Relaxed point defects in KSbAgLiS4 (P31)

Each is one defect in a periodic cell, named by the atoms that it adds and removes. Nearby atoms may have rearranged, and its site needn't be the most stable one. Unless it was free, the lattice is the bulk crystal's, which may come from another functional.

One S vacancy (Ag9K9Li9S35Sb9, charge +2), loosely relaxed in r2SCAN+rVV10:
71
Lattice="9.7675 5.6392 0 0 11.2785 0 0 0 16.3026" pbc="T T T"
K 1.756 3.217 0.075
K 5.167 8.74 0.112
K 8.534 14.499 0.093
S 1.975 8.578 0.76
S 4.82 2.859 0.91
S 8.328 8.569 0.862
Li 5.619 5.113 1.399
Li 8.807 10.833 1.449
Li 2.022 10.318 2.464
S 7.799 5.132 2.6
S 1.248 5.156 2.625
Sb 2.39 7.207 2.637
S 4.524 10.733 2.602
Sb 8.836 7.247 2.723
Sb 5.54 12.844 2.743
S 1.402 1.292 2.774
S 4.691 6.816 2.834
S 7.87 12.588 2.779
Ag 2.452 3.402 3.939
Ag 5.718 9.011 3.913
Ag 8.985 14.669 3.925
S 1.623 8.564 4.424
S 8.04 8.393 4.611
S 4.79 14.033 4.622
K 9.337 11.288 5.445
K 6.165 5.666 5.474
K 2.984 11.381 5.541
S 1.431 2.868 6.292
S 4.681 8.573 6.278
S 7.995 14.182 6.275
Li 2.427 7.935 6.784
Li 8.948 7.888 6.859
Li 5.747 13.541 6.862
S 4.681 4.198 7.991
S 1.451 9.83 8.035
S 7.935 9.818 8.033
Sb 2.333 4.041 8.1
Sb 5.581 9.662 8.142
Sb 8.848 15.3 8.147
S 1.435 6.2 8.201
S 7.982 6.194 8.281
S 4.761 11.859 8.307
Ag 2.282 11.791 9.244
Ag 5.556 6.101 9.3
Ag 8.828 11.72 9.363
S 1.747 2.796 10.039
S 4.974 8.405 10.04
S 8.267 14.044 10.05
K 1.809 8.012 10.838
K 5.041 13.862 10.833
K 8.274 8.114 10.876
S 3.181 11.189 11.593
S 0.016 5.297 11.698
S 6.498 5.463 11.702
Li 4.932 9.467 12.201
Li 8.174 15.124 12.234
Li 1.761 3.738 12.321
S 7.067 13.167 13.217
S 3.793 7.64 13.461
Sb 1.799 11.25 13.469
S 0.54 1.963 13.587
Sb 5.115 5.682 13.574
S 0.404 9.381 13.615
Sb 8.38 11.23 13.554
S 6.855 9.457 13.719
S 3.697 3.817 13.751
Ag 1.709 7.333 14.745
Ag 8.148 7.477 14.749
Ag 5.546 13.612 14.993
S 6.497 5.743 15.48
S 9.675 11.46 15.498

One S vacancy (Ag9K9Li9S35Sb9), loosely relaxed in r2SCAN+rVV10:
71
Lattice="9.7675 5.6392 0 0 11.2785 0 0 0 16.3026" pbc="T T T"
K 5.127 8.747 0.026
S 8.299 8.539 0.835
S 1.944 8.564 0.769
S 4.793 2.849 0.891
Li 5.613 5.103 1.372
Li 8.825 10.815 1.378
Li 1.983 10.293 2.456
S 1.244 5.13 2.588
S 7.798 5.113 2.574
Sb 2.374 7.188 2.615
S 4.498 10.719 2.572
Sb 8.814 7.246 2.701
S 7.851 12.554 2.736
Sb 5.521 12.829 2.717
S 1.378 1.276 2.765
S 4.674 6.798 2.825
Ag 2.456 3.389 3.915
Ag 5.691 9.008 3.905
Ag 8.962 14.633 3.896
S 1.607 8.526 4.428
S 8.026 8.379 4.601
S 4.793 14.015 4.603
K 9.363 11.308 5.445
K 6.155 5.659 5.471
K 2.934 11.407 5.568
S 1.414 2.957 6.268
S 4.689 8.568 6.286
S 7.975 14.193 6.259
Li 2.426 7.973 6.815
Li 8.962 7.921 6.871
Li 5.742 13.541 6.885
S 4.678 4.201 7.989
S 7.942 9.845 8.023
S 1.439 9.88 8.011
Sb 2.325 4.054 8.137
Sb 8.858 15.319 8.127
S 1.472 6.245 8.222
S 7.967 6.207 8.234
Sb 5.59 9.671 8.156
S 4.722 11.847 8.27
Ag 5.57 6.089 9.333
Ag 8.868 11.742 9.363
Ag 2.353 11.68 9.516
S 1.743 2.792 10.03
S 8.232 14.075 10.02
S 5.009 8.41 10.051
K 8.325 8.081 10.914
K 1.788 8.224 10.924
K 4.989 13.76 10.892
S 0.051 5.409 11.729
S 6.496 5.395 11.712
S 3.298 11.122 11.841
Li 4.968 9.497 12.25
Li 1.674 3.718 12.325
Li 8.279 15.126 12.279
S 7.066 13.19 13.275
S 0.578 1.889 13.415
S 3.81 7.629 13.453
Sb 5.107 5.668 13.573
Sb 8.386 11.251 13.563
S 3.651 3.829 13.748
S 6.911 9.441 13.72
S 0.439 9.516 13.662
Sb 2.059 11.299 13.901
Ag 1.617 7.476 14.606
Ag 8.264 7.345 14.686
Ag 5.375 13.529 14.948
S 6.486 5.759 15.486
S 9.713 11.459 15.493
K 1.688 3.122 16.25
K 8.501 14.495 16.258

One S vacancy (Ag9K9Li9S35Sb9, charge -2), loosely relaxed in r2SCAN+rVV10:
71
Lattice="9.7675 5.6392 0 0 11.2785 0 0 0 16.3026" pbc="T T T"
K 1.803 3.161 0.001
S 8.377 8.572 0.844
S 5.038 2.926 0.875
S 1.832 8.526 0.869
Li 5.692 5.238 1.339
Li 8.909 10.902 1.32
Li 2.326 10.768 1.517
S 1.266 5.13 2.633
S 7.809 5.142 2.642
S 4.547 10.78 2.598
Sb 2.34 7.232 2.718
Sb 8.845 7.264 2.713
Sb 5.574 12.91 2.725
S 7.893 12.533 2.85
S 1.398 1.246 2.871
S 4.653 6.839 2.885
Ag 2.475 3.404 3.929
Ag 5.736 9.018 3.871
Ag 8.998 14.659 3.921
S 1.557 8.372 4.631
S 8.065 8.395 4.631
S 4.795 14.016 4.655
K 6.203 5.663 5.481
K 2.912 11.275 5.473
K 9.418 11.297 5.464
S 1.473 2.869 6.31
S 4.749 8.542 6.277
S 7.982 14.168 6.324
Li 2.521 7.88 6.839
Li 8.986 7.906 6.896
Li 5.739 13.56 6.872
S 4.734 4.235 8.007
S 1.455 9.759 8.03
S 7.986 9.859 8.021
Sb 2.386 4.009 8.144
S 1.514 6.181 8.191
Sb 5.631 9.646 8.153
S 4.751 11.827 8.203
Sb 8.868 15.258 8.209
S 8.026 6.17 8.286
Ag 2.391 11.606 9.368
Ag 5.659 5.979 9.546
Ag 8.984 11.648 9.517
S 1.895 2.686 10.03
S 5.034 8.425 10.044
S 8.3 14.012 10.118
K 5.141 13.709 10.804
K 1.868 8.013 10.975
K 8.299 8.261 10.97
S 0.296 5.279 11.703
S 3.268 11.089 11.78
S 6.565 5.769 11.879
Li 1.7 3.583 12.238
Li 4.942 9.374 12.412
Li 7.976 15.212 12.37
S 3.818 7.587 13.448
Sb 8.397 11.661 13.372
S 0.532 1.957 13.512
Sb 4.953 5.265 13.621
S 0.32 9.39 13.601
S 6.956 9.707 13.639
Sb 1.762 11.212 13.573
S 6.315 14.079 13.625
Ag 8.017 7.587 14.569
Ag 1.794 7.169 14.656
Ag 4.86 12.679 14.774
S 9.729 11.411 15.425
S 6.393 5.92 15.489
S 3.05 11.359 15.557
K 5.056 8.772 16.162
K 8.239 14.481 16.191

One S vacancy (Ag9K9Li9S35Sb9, charge -1, atomic moments summing to 0.7 μB), loosely relaxed in r2SCAN+rVV10:
71
Lattice="9.7675 5.6392 0 0 11.2785 0 0 0 16.3026" pbc="T T T"
K 5.103 8.717 0.068
S 1.978 8.728 0.714
S 8.258 8.478 0.817
S 4.791 2.898 0.921
Li 5.657 5.142 1.406
Li 8.791 10.74 1.412
Li 1.952 10.235 2.527
S 1.113 4.928 2.571
S 7.84 5.079 2.576
Sb 2.34 7.139 2.559
S 4.518 10.746 2.598
Sb 8.836 7.221 2.697
S 7.869 12.578 2.718
Sb 5.538 12.849 2.73
S 1.391 1.225 2.751
S 4.761 6.85 2.771
Ag 2.455 3.368 3.906
Ag 5.706 8.98 3.87
Ag 9.041 14.634 3.907
S 1.649 8.622 4.465
S 8.046 8.363 4.597
S 4.79 14.026 4.62
K 6.138 5.668 5.413
K 9.414 11.312 5.376
K 2.925 11.407 5.563
S 1.417 2.955 6.287
S 4.694 8.582 6.283
S 7.96 14.198 6.265
Li 2.387 8.034 6.743
Li 8.955 7.93 6.855
Li 5.729 13.552 6.882
S 4.675 4.211 7.989
S 7.945 9.866 8.007
Sb 2.32 4.07 8.137
Sb 5.591 9.682 8.144
S 1.431 9.886 8.062
Sb 8.847 15.322 8.125
S 7.961 6.217 8.227
S 1.486 6.269 8.213
S 4.715 11.858 8.273
Ag 5.556 6.112 9.309
Ag 8.882 11.758 9.347
Ag 2.342 11.71 9.527
S 1.747 2.82 10.048
S 8.212 14.076 10.017
S 5.023 8.428 10.052
K 8.317 8.09 10.905
K 1.792 8.214 10.922
K 4.98 13.763 10.892
S 0.032 5.404 11.729
S 6.473 5.398 11.692
S 3.3 11.121 11.842
Li 1.662 3.728 12.348
Li 4.95 9.48 12.27
Li 8.243 15.128 12.268
S 7.052 13.185 13.266
S 0.56 1.875 13.388
S 3.788 7.604 13.458
Sb 5.093 5.651 13.565
S 0.424 9.485 13.587
Sb 8.382 11.252 13.577
S 3.655 3.801 13.738
S 6.9 9.441 13.727
Sb 2.025 11.27 13.888
Ag 8.257 7.34 14.679
Ag 1.624 7.511 14.726
Ag 5.464 13.583 15.01
S 6.493 5.726 15.457
S 9.695 11.451 15.51
K 1.675 3.103 16.276
K 8.586 14.523 16.287

One S vacancy (Ag9K9Li9S35Sb9, charge +1, atomic moments summing to 0.7 μB), relaxed in r2SCAN+rVV10:
71
Lattice="9.7675 5.6392 0 0 11.2785 0 0 0 16.3026" pbc="T T T"
K 1.722 3.174 0.014
K 8.508 14.482 0.026
K 5.147 8.73 0.076
S 1.949 8.57 0.777
S 4.804 2.855 0.904
S 8.307 8.551 0.851
Li 5.613 5.104 1.385
Li 8.817 10.827 1.409
Li 1.985 10.298 2.47
S 1.242 5.133 2.61
S 7.793 5.119 2.587
Sb 2.376 7.188 2.629
S 4.501 10.724 2.592
Sb 8.823 7.241 2.717
Sb 5.524 12.831 2.732
S 1.386 1.278 2.773
S 4.678 6.797 2.832
S 7.855 12.563 2.764
Ag 2.451 3.387 3.93
Ag 5.694 9 3.905
Ag 8.972 14.645 3.905
S 1.61 8.532 4.435
S 8.026 8.389 4.604
S 4.79 14.019 4.615
K 9.355 11.298 5.448
K 6.157 5.657 5.473
K 2.953 11.396 5.563
S 1.417 2.922 6.285
S 4.683 8.568 6.284
S 7.992 14.188 6.27
Li 2.428 7.953 6.812
Li 8.95 7.91 6.863
Li 5.752 13.543 6.873
S 4.681 4.193 7.997
S 7.941 9.834 8.026
S 1.446 9.853 8.039
Sb 2.329 4.041 8.127
Sb 5.59 9.667 8.144
Sb 8.849 15.314 8.139
S 1.467 6.22 8.231
S 7.971 6.206 8.255
S 4.751 11.857 8.286
Ag 5.556 6.102 9.308
Ag 2.336 11.739 9.37
Ag 8.854 11.736 9.352
S 1.745 2.786 10.043
S 4.989 8.412 10.042
S 8.25 14.062 10.036
K 1.796 8.108 10.885
K 8.297 8.112 10.887
K 5.026 13.825 10.861
S 0.037 5.361 11.713
S 6.492 5.44 11.7
S 3.27 11.158 11.726
Li 4.964 9.477 12.226
Li 1.716 3.738 12.317
Li 8.221 15.137 12.251
S 7.076 13.185 13.238
S 0.55 1.92 13.469
S 3.8 7.643 13.461
Sb 5.107 5.682 13.569
S 0.415 9.443 13.625
Sb 8.385 11.242 13.555
S 3.671 3.829 13.747
S 6.893 9.445 13.717
Sb 1.934 11.267 13.683
Ag 1.662 7.408 14.683
Ag 8.232 7.407 14.759
Ag 5.476 13.599 14.956
S 6.488 5.746 15.479
S 9.694 11.456 15.495
